Relaxed structures: Pm-3m CsAu(110) on R-3 ZnTiO3(10-14)

3 cells of CsAu(110) on 2 of ZnTiO3(10-14), with [1-11] along [20-2-1]; the film is strained by +2.2% and −1.7% in the plane and +0.1% along its normal. The learned potential PET-MAD placed the film on the substrate, for up to three pairs of terminations. DFT then relaxed up to 6 Å on each side of the interface, with the rest of the substrate held and the rest of the film rigid, and the same atoms of each slab alone.

The interface (24 Au, 24 Cs, 84 O, 28 Ti and 28 Zn atoms), relaxed in r2SCAN+rVV10:
188
Lattice="0 7.4494 0 -10.1388 0 0 0 0 56" pbc="T T F"
O -6.648 0.071 7.162
O -1.579 0.071 7.162
O -9.39 1.161 7.848
O -4.321 1.161 7.848
O -5.779 4.83 7.849
O -0.71 4.83 7.849
Ti -5.316 6.61 8.116
Ti -0.246 6.61 8.116
Zn -5.195 2.859 8.317
Zn -0.125 2.859 8.317
Ti -7.755 0.662 8.46
Ti -2.686 0.662 8.46
Zn -7.548 4.574 8.705
Zn -2.478 4.574 8.705
O -8.563 6.26 8.666
O -3.494 6.26 8.666
O -7.04 2.454 8.855
O -1.971 2.454 8.855
O -6.146 7.142 9.654
O -1.076 7.142 9.654
O -9.173 3.591 9.819
O -4.103 3.591 9.819
O -8.354 0.894 10.523
O -3.285 0.894 10.523
O -6.785 4.522 10.633
O -1.715 4.522 10.633
Ti -7.644 2.582 10.825
Ti -2.575 2.582 10.825
Zn -7.632 6.346 10.943
Zn -2.563 6.346 10.943
Zn -5.109 0.449 11.208
Zn -0.04 0.449 11.208
Ti -5.089 4.131 11.322
Ti -0.02 4.131 11.322
O -5.95 2.239 11.542
O -0.88 2.239 11.542
O -9.443 5.835 11.616
O -4.373 5.835 11.616
O -8.608 3.185 12.334
O -3.538 3.185 12.334
O -6.622 6.996 12.533
O -1.552 6.996 12.533
O -5.77 4.363 13.25
O -0.7 4.363 13.25
O -9.286 0.5 13.283
O -4.217 0.5 13.283
Zn -5.069 2.292 13.635
Zn 0 2.292 13.635
Ti -5.069 6.076 13.56
Ti 0 6.076 13.56
Ti -7.604 0.123 14.025
Ti -2.535 0.123 14.025
Zn -7.604 3.907 13.95
Zn -2.535 3.907 13.95
O -6.904 1.836 14.335
O -1.835 1.836 14.335
O -8.457 5.699 14.302
O -3.387 5.699 14.302
O -6.052 6.652 15.052
O -0.982 6.652 15.052
O -9.157 2.996 15.248
O -4.087 2.996 15.248
O -8.304 0.363 15.965
O -3.235 0.363 15.965
O -6.752 3.949 15.999
O -1.682 3.949 15.999
Ti -7.604 2.076 16.276
Ti -2.535 2.076 16.276
Zn -7.604 5.742 16.35
Zn -2.535 5.742 16.35
Ti -5.069 3.573 16.74
Ti 0 3.573 16.74
Zn -5.069 7.356 16.665
Zn 0 7.356 16.665
O -5.922 1.7 17.017
O -0.852 1.7 17.017
O -9.439 5.286 17.051
O -4.369 5.286 17.051
O -8.586 2.653 17.767
O -3.517 2.653 17.767
O -6.622 6.446 17.964
O -1.552 6.446 17.964
O -5.77 3.813 18.68
O -0.7 3.813 18.68
O -9.286 7.399 18.714
O -4.217 7.399 18.714
Ti -5.069 5.526 18.991
Ti 0 5.526 18.991
Zn -5.069 1.742 19.066
Zn 0 1.742 19.066
Zn -7.604 3.357 19.381
Zn -2.535 3.357 19.381
Ti -7.604 7.023 19.455
Ti -2.535 7.023 19.455
O -8.457 5.15 19.732
O -3.387 5.15 19.732
O -6.904 1.286 19.766
O -1.835 1.286 19.766
O -6.041 6.111 20.482
O -0.998 6.078 20.456
O -9.135 2.476 20.678
O -4.071 2.45 20.701
O -1.647 3.408 21.439
O -8.3 7.248 21.401
O -3.233 7.265 21.403
O -6.731 3.405 21.501
Ti -7.565 1.514 21.678
Ti -2.528 1.52 21.712
Zn -7.531 5.217 21.82
Zn -2.56 5.17 21.753
Zn -10.116 6.73 22.011
Ti -5.033 3.004 22.232
Ti -10.12 3.055 22.172
Zn -5.05 6.841 22.153
O -0.807 1.114 22.355
O -5.913 1.164 22.408
O -9.347 4.726 22.549
O -4.367 4.76 22.482
O -8.611 1.999 23.188
O -3.439 2.111 23.216
O -1.432 5.911 23.261
O -6.573 5.987 23.426
O -0.622 3.182 24.145
Zn -0.022 1.051 24.25
O -5.631 3.233 24.17
O -4.129 6.89 24.266
Zn -7.461 2.762 24.542
Ti -4.964 5.024 24.457
O -9.14 6.785 24.451
Ti -9.943 4.907 24.562
Ti -2.302 6.418 24.747
Zn -4.904 1.191 24.893
Zn -2.422 2.8 24.86
Ti -7.352 6.584 25.007
O -3.317 4.623 25.145
O -1.696 0.665 25.162
O -6.875 0.881 25.217
O -8.402 4.305 25.28
O -0.985 5.519 25.811
O -6.009 5.533 25.869
Au -3.694 2.001 26.96
Cs -7.543 3.006 27.836
Au -1.412 3.356 27.801
Cs -4.194 5.531 28.027
Cs -0.751 7.425 27.979
Au -7.628 6.738 28.067
Au -9.285 1.506 30.917
Au -5.913 4.066 30.925
Cs -9.345 5.182 30.891
Cs -5.954 0.35 30.973
Cs -2.547 2.733 30.99
Au -2.563 6.508 31.043
Cs -0.862 0.281 33.909
Au -4.241 1.523 33.909
Cs -7.621 2.765 33.909
Au -0.862 4.006 33.909
Cs -4.241 5.248 33.909
Au -7.621 6.489 33.909
Cs -5.931 0.281 36.888
Au -9.311 1.523 36.888
Cs -2.551 2.765 36.888
Au -5.931 4.006 36.888
Cs -9.311 5.248 36.888
Au -2.551 6.489 36.888
Cs -0.862 0.281 39.866
Au -4.241 1.523 39.866
Cs -7.621 2.765 39.866
Au -0.862 4.006 39.866
Cs -4.241 5.248 39.866
Au -7.621 6.489 39.866
Cs -5.931 0.281 42.845
Au -9.311 1.523 42.845
Cs -2.551 2.765 42.845
Au -5.931 4.006 42.845
Cs -9.311 5.248 42.845
Au -2.551 6.489 42.845
Cs -0.866 0.285 45.776
Cs -7.625 2.769 45.776
Cs -4.246 5.252 45.776
Au -4.246 1.533 45.853
Au -0.866 4.016 45.853
Au -7.625 6.5 45.853
Au -9.315 1.524 48.659
Au -5.935 4.007 48.659
Au -2.555 6.49 48.659
Cs -5.937 0.282 48.817
Cs -2.557 2.765 48.817
Cs -9.316 5.248 48.817

The strained slab of Pm-3m CsAu(110) alone (24 Au and 24 Cs atoms), relaxed in r2SCAN+rVV10:
48
Lattice="0 7.4494 0 -10.1388 0 0 0 0 34.56" pbc="T T F"
Cs -0.87 0.253 6.842
Cs -7.629 2.736 6.842
Cs -4.25 5.219 6.842
Au -4.255 1.496 6.997
Au -0.875 3.979 6.997
Au -7.634 6.462 6.997
Au -9.322 1.494 9.805
Au -5.943 3.977 9.805
Au -2.563 6.46 9.805
Cs -5.939 0.252 9.878
Cs -2.56 2.735 9.878
Cs -9.319 5.218 9.878
Cs -0.871 0.254 12.81
Au -4.251 1.496 12.81
Cs -7.63 2.737 12.81
Au -0.871 3.979 12.81
Cs -4.251 5.221 12.81
Au -7.63 6.462 12.81
Cs -5.941 0.254 15.789
Au -9.32 1.496 15.789
Cs -2.561 2.737 15.789
Au -5.941 3.979 15.789
Cs -9.32 5.221 15.789
Au -2.561 6.462 15.789
Cs -0.871 0.254 18.767
Au -4.251 1.496 18.767
Cs -7.63 2.737 18.767
Au -0.871 3.979 18.767
Cs -4.251 5.221 18.767
Au -7.63 6.462 18.767
Cs -5.941 0.254 21.746
Au -9.32 1.496 21.746
Cs -2.561 2.737 21.746
Au -5.941 3.979 21.746
Cs -9.32 5.221 21.746
Au -2.561 6.462 21.746
Cs -0.876 0.258 24.677
Cs -7.635 2.741 24.677
Cs -4.255 5.225 24.677
Au -4.255 1.506 24.754
Au -0.876 3.989 24.754
Au -7.635 6.472 24.754
Au -9.324 1.497 27.56
Au -5.945 3.98 27.56
Au -2.565 6.463 27.56
Cs -5.946 0.255 27.718
Cs -2.567 2.738 27.718
Cs -9.326 5.221 27.718
